Relaxed crystal structures

NaSm(CO3)2 (Pmc21), relaxed in PBE0:
{"group": "Pmc2_1", "cell": {"a": 5.084, "b": 6.341, "c": 7.015}, "sites": [["Na", "2a", 0, 0.0242, 0], ["Sm", "2b", 0.5, 0.3652, 0.3015], ["C", "2a", 0, 0.4713, 0.9726], ["C", "2b", 0.5, 0.0826, 0.715], ["O", "2a", 0, 0.354, 0.3839], ["O", "2b", 0.5, 0.2665, 0.6373], ["O", "4c", 0.2216, 0.3841, 0.0102], ["O", "4c", 0.2874, 0.0146, 0.2522]]}

NaLa(CO3)2 (Pmc21), relaxed in PBE0:
{"group": "Pmc2_1", "cell": {"a": 5.17, "b": 6.459, "c": 7.221}, "sites": [["Na", "2a", 0, 0.025, 0], ["La", "2b", 0.5, 0.365, 0.301], ["C", "2a", 0, 0.4705, 0.9725], ["C", "2b", 0.5, 0.0846, 0.7159], ["O", "2a", 0, 0.3559, 0.3882], ["O", "2b", 0.5, 0.2646, 0.6399], ["O", "4c", 0.2167, 0.3835, 0.0092], ["O", "4c", 0.2893, 0.0099, 0.252]]}

MgCO3 (R-3c), relaxed in PBE0:
{"group": "R-3c", "cell": {"a": 4.633, "c": 15.055}, "sites": [["Mg", "6b", 0, 0, 0], ["C", "6a", 0, 0, 0.25], ["O", "18e", 0.2759, 0, 0.25]]}

BeCO3 (P3121), relaxed in PBE0:
{"group": "P3_121", "cell": {"a": 4.33, "c": 8.064}, "sites": [["Be", "3b", 0.8636, 0, "5/6"], ["C", "3a", 0.553, 0, "1/3"], ["O", "3a", 0.8579, 0, "1/3"], ["O", "6c", 0.5088, 0.1876, 0.4389]]}

BeCO3 (Ama2), relaxed in PBE0:
{"group": "Ama2", "cell": {"a": 5.639, "b": 6.08, "c": 6.044}, "sites": [["Be", "4a", 0, 0, 0], ["C", "4b", 0.25, 0.2791, 0.2193], ["O", "4b", 0.25, 0.9383, 0.8665], ["O", "8c", 0.0525, 0.2094, 0.1546]]}

BeCO3 (Pma2), relaxed in PBE0:
{"group": "Pma2", "cell": {"a": 11.127, "b": 4.293, "c": 4.293}, "sites": [["Be", "4d", 0.1234, 0.0992, 0], ["C", "2a", 0, 0, 0.4997], ["C", "2c", 0.25, 0.596, 0.9373], ["O", "2a", 0, 0, 0.806], ["O", "2c", 0.25, 0.902, 0.9296], ["O", "4d", 0.0979, 0.0533, 0.3655], ["O", "4d", 0.1499, 0.4612, 0.9405]]}

BeCO3 (P4122), relaxed in PBE0:
{"group": "P4_122", "cell": {"a": 4.296, "c": 11.015}, "sites": [["Be", "4c", 0.9038, 0.9038, 0.375], ["C", "4a", 0, 0.5942, 0], ["O", "4a", 0, 0.9002, 0], ["O", "8d", 0.9552, 0.4597, 0.0996]]}

BeCO3 (Pna21), relaxed in PBE0:
{"group": "Pna2_1", "cell": {"a": 8.425, "b": 5.69, "c": 4.429}, "sites": [["Be", "4a", 0.0973, 0.9731, 0], ["C", "4a", 0.1597, 0.7675, 0.5241], ["O", "4a", 0.0723, 0.9125, 0.3609], ["O", "4a", 0.1262, 0.7449, 0.7999], ["O", "4a", 0.2701, 0.6605, 0.3975]]}

BeCO3 (Cc), relaxed in PBE0:
{"group": "Cc", "cell": {"a": 6.593, "b": 7.376, "c": 4.454, "beta": 95.13}, "sites": [["Be", "4a", 0, 0.1061, 0], ["C", "4a", 0.16, 0.2234, 0.5371], ["O", "4a", 0.0498, 0.1037, 0.3704], ["O", "4a", 0.1481, 0.2258, 0.8159], ["O", "4a", 0.2727, 0.3284, 0.4061]]}

LiBC2O6 (C2), relaxed in PBE0:
{"group": "C2", "cell": {"a": 6.098, "b": 5.681, "c": 6.334, "beta": 86.69}, "sites": [["B", "2a", 0, 0, 0], ["Li", "2b", 0, 0.9237, 0.5], ["C", "4c", 0.278, 0.2078, 0.2126], ["O", "4c", 0.9402, 0.8618, 0.1889], ["O", "4c", 0.1868, 0.1543, 0.039], ["O", "4c", 0.2335, 0.1323, 0.3897]]}

LiBC2O6 (Pnn2), relaxed in PBE0:
{"group": "Pnn2", "cell": {"a": 5.294, "b": 6.007, "c": 6.193}, "sites": [["B", "2a", 0, 0, 0], ["Li", "2b", 0, 0.5, 0.8732], ["C", "4c", 0.2731, 0.3001, 0.1936], ["O", "4c", 0.2047, 0.0919, 0.1475], ["O", "4c", 0.4014, 0.3096, 0.3775], ["O", "4c", 0.2397, 0.4614, 0.0842]]}

BeCO3 (Ama2), relaxed in PBE0:
{"group": "Ama2", "cell": {"a": 16.637, "b": 6.078, "c": 6.067}, "sites": [["Be", "4a", 0, 0, 0], ["Be", "8c", 0.1653, 0.0965, 0.901], ["C", "8c", 0.0825, 0.2982, 0.1993], ["C", "4b", 0.25, 0.3137, 0.6213], ["O", "8c", 0.0828, 0.9506, 0.8532], ["O", "8c", 0.0167, 0.2072, 0.1565], ["O", "8c", 0.1481, 0.2556, 0.1072], ["O", "4b", 0.25, 0.963, 0.9646], ["O", "8c", 0.1831, 0.2478, 0.6903]]}

CaMg(CO3)2 (R-3), relaxed in PBE0:
{"group": "R-3", "cell": {"a": 4.808, "c": 16.078}, "sites": [["Ca", "3a", 0, 0, 0], ["Mg", "3b", 0, 0, 0.5], ["C", "6c", 0, 0, 0.2426], ["O", "18f", 0.2474, 0.966, 0.2437]]}

BeCO3 (Ama2), relaxed in PBE0:
{"group": "Ama2", "cell": {"a": 27.65, "b": 6.071, "c": 6.076}, "sites": [["Be", "4a", 0, 0, 0], ["Be", "8c", 0.0996, 0.0966, 0.9037], ["Be", "8c", 0.199, -0.0023, 0.8071], ["C", "8c", 0.0498, 0.2972, 0.2009], ["C", "8c", 0.1493, 0.2959, 0.6055], ["C", "4b", 0.25, 0.7181, 0.5901], ["O", "8c", 0.0498, 0.9502, 0.854], ["O", "8c", 0.0101, 0.2076, 0.1559], ["O", "8c", 0.0895, 0.2525, 0.1113], ["O", "8c", 0.1494, 0.9498, 0.9532], ["O", "8c", 0.1096, 0.2532, 0.6966], ["O", "8c", 0.1887, 0.2036, 0.648], ["O", "4b", 0.25, 0.0613, 0.9409], ["O", "8c", 0.2097, 0.787, 0.6559]]}
